Relaxed structures: amorphous Al56B37Si7 oxide

A learned potential made each cell by melting and quenching, and DFT then relaxed it at 0 K.

A cell of the glass, with its volume free (Al23B15O63Si3), relaxed in r2SCAN+rVV10:
104
Lattice="10.5691 0 0 0 10.5691 0 0 0 10.5691" pbc="T T T"
O 0.346 3.927 -0.001
O 4.59 2.084 0.152
O 1.207 9.002 0.233
O 3.276 4.129 0.295
O 6.237 10.367 0.271
B 6.864 4.446 0.702
O 5.699 5.042 0.675
O 10.471 1.079 0.785
O 0.5 6.292 0.827
B 9.728 6.609 0.839
O 2.598 6.095 1.292
O 3.616 8.951 1.32
Al 4.182 5.183 1.57
O 6.365 7.986 1.628
O 7.657 4.049 1.707
B 9.586 1.433 1.813
B 1.467 6.636 1.812
O 9.13 7.331 1.761
Al 6.411 9.706 1.959
O 8.582 0.514 2.077
B 3.692 9.782 2.44
O 9.743 2.554 2.508
O 4.691 6.587 2.655
B 5.877 7.318 2.652
O 4.942 10.189 2.821
O 1.109 7.287 2.917
O 4.038 4.133 2.952
Al 10.027 7.852 3.128
O 2.56 10.139 3.098
Al 8.537 3.609 3.166
O 10.146 9.605 3.284
B 8.753 10.38 3.323
O 7.637 9.478 3.394
O 9.258 5.142 3.644
O 6.276 7.383 4.012
O 6.094 2.933 4.08
Al 1.159 10.02 4.057
Si 4.699 3.774 4.332
Al 4.409 6.777 4.429
O 8.879 0.657 4.469
B 8.855 5.897 4.642
O 9.139 7.287 4.645
O 1.247 1.038 4.863
O 3.971 8.466 4.859
O 8.182 3.036 4.997
O 2.828 6.31 5.036
Al 7.216 8.609 4.982
B 6.9 2.445 5.099
O 5.241 5.208 5.145
O 3.72 2.922 5.255
O 0.977 8.656 5.322
B 4.586 9.573 5.253
Al 2.871 1.486 5.546
O 5.917 9.705 5.596
B 9.008 0.16 5.722
O 3.931 0.122 5.809
O 8.168 5.396 5.753
Si 1.914 7.316 5.853
O 8.693 9.375 5.916
O 6.504 1.654 6.083
O 0.537 6.42 6.173
Al 9.959 8.019 6.221
Al 0.44 1.819 6.292
O 0.075 3.554 6.346
Al 6.479 5.788 6.305
Al 8.874 3.868 6.522
O 6.856 7.492 6.452
O 9.578 0.924 6.696
Al 5.447 0.546 6.911
O 2.007 1.683 7.089
O 2.389 7.849 7.318
Al 0.554 5.098 7.366
O 7.741 3.065 7.828
O 4.619 7.263 7.762
O 6.4 5 7.855
O 9.839 7.86 7.893
Al 6.068 8.175 7.879
O 9.456 4.924 7.977
O 4.408 1.299 8.186
B 3.379 7.547 8.219
O 5.949 9.932 8.217
Al 2.581 1.002 8.616
B 7.086 4.126 8.553
B 8.399 2.041 8.674
O 1.654 5.254 8.664
O 7.763 0.956 8.991
O 0.82 0.614 9.096
O 9.548 2.566 9.193
O 7.199 8.074 9.184
Al 8.891 7.724 9.263
O 3.155 7.672 9.578
Al 7.392 9.891 9.559
Al 9.417 4.421 9.681
O 3.349 10.261 9.692
Al 4.96 0.603 9.805
O 2.366 2.277 9.875
O 7.512 4.157 9.899
Al 0.549 2.192 10.068
O 9.074 9.35 10.075
O 9.122 6.204 10.228
Al 0.039 10.15 10.282
Al 1.762 5.073 10.397
B 3.495 2.824 10.514
Si 2.784 8.941 10.518

A cell of the glass, with its volume free (Al21B15O60Si3), relaxed in r2SCAN+rVV10:
99
Lattice="10.4167 0 0 0 10.4167 0 0 0 10.4167" pbc="T T T"
O 10.37 1.879 0.177
O 5.268 6.609 0.187
O 0.974 7.093 0.344
O 5.71 9.15 0.256
O 8.503 6.997 0.445
Al 6.822 5.942 0.88
B 6.132 10.229 0.917
O 2.858 1.636 1.11
O 5.068 0.805 1.165
B 10.188 2.687 1.207
Al 1.856 8.648 1.18
O 7.365 0.029 1.315
B 3.692 0.481 1.392
Al 5.444 2.685 1.415
O 9.034 3.406 1.367
O 5.451 4.545 1.411
Al 1.927 5.783 1.472
Al 9.983 7.121 1.513
O 3.146 9.805 1.804
O 0.192 8.769 2.01
O 0.246 5.524 2.091
O 6.996 2.485 2.211
O 0.689 2.727 2.306
O 2.492 7.272 2.272
O 2.852 4.517 2.426
B 8.276 3.117 2.492
O 6.782 6.584 2.506
Al 2.476 2.765 2.569
Al 7.696 0.803 2.862
O 4.373 2.688 2.965
Al 4.6 4.655 2.995
O 8.171 4.381 3.349
O 8.912 2.06 3.371
B 5.886 7.091 3.379
O 9.428 7.11 3.531
Al 9.752 5.39 3.593
O 4.646 6.362 3.568
Al 9.871 8.813 3.599
O 6.162 0.59 3.805
O 8.434 9.8 3.79
Al 3.061 7.182 3.926
Al 0.079 2.5 4.148
O 6.014 8.184 4.117
O 1.965 2.141 4.199
O 5.903 4.085 4.182
B 7.168 4.608 4.32
Al 5.531 2.168 4.448
O 3.099 8.812 4.535
Al 6.849 9.565 4.641
O 0.115 4.244 4.72
O 0.716 9.514 4.68
O 2.122 6.177 4.941
B 2.117 9.554 4.975
B 2.796 2.479 5.284
O 7.589 5.437 5.29
O 4.003 1.788 5.479
O 10.064 1.526 5.733
O 6.747 2.22 5.713
Al 1.46 4.889 5.815
O 2.249 0.06 6.025
O 2.467 3.477 6.081
O 7.007 9.984 6.296
Al 0.456 10.384 6.35
B 7.157 5.749 6.568
O 6.619 6.996 6.744
Si 6.794 1.083 6.861
Al 3.843 0.706 7.001
O 10.142 8.96 7.07
Si 9.573 1.955 7.301
O 1.004 5.268 7.497
O 9.882 3.472 7.578
O 7.365 4.874 7.564
O 5.403 1.058 7.67
O 8.122 1.475 7.751
B 6.385 7.594 7.943
B 0.069 8.026 7.936
O 0.284 0.937 7.958
O 1.429 7.702 8.199
B 0.158 4.421 8.259
O 5.138 8.024 8.32
O 3.135 10.319 8.311
O 5.26 4.84 8.636
O 9.655 7.257 8.736
B 6.611 4.833 8.751
O 7.329 7.661 8.942
Al 2.339 9.017 8.962
O 2.325 2.231 9.283
Al 1.306 6.11 9.269
O 0.167 4.737 9.548
B 8.51 7.29 9.491
Al 1.026 1.025 9.588
O 7.262 4.895 9.943
Si 4.866 8.023 9.942
O 3.281 8.171 10.146
Al 4.453 4.927 10.184
O 2.729 5.382 10.245
O 1.298 9.794 10.151
B 3.186 2.343 10.251
O 4.353 3.024 10.375
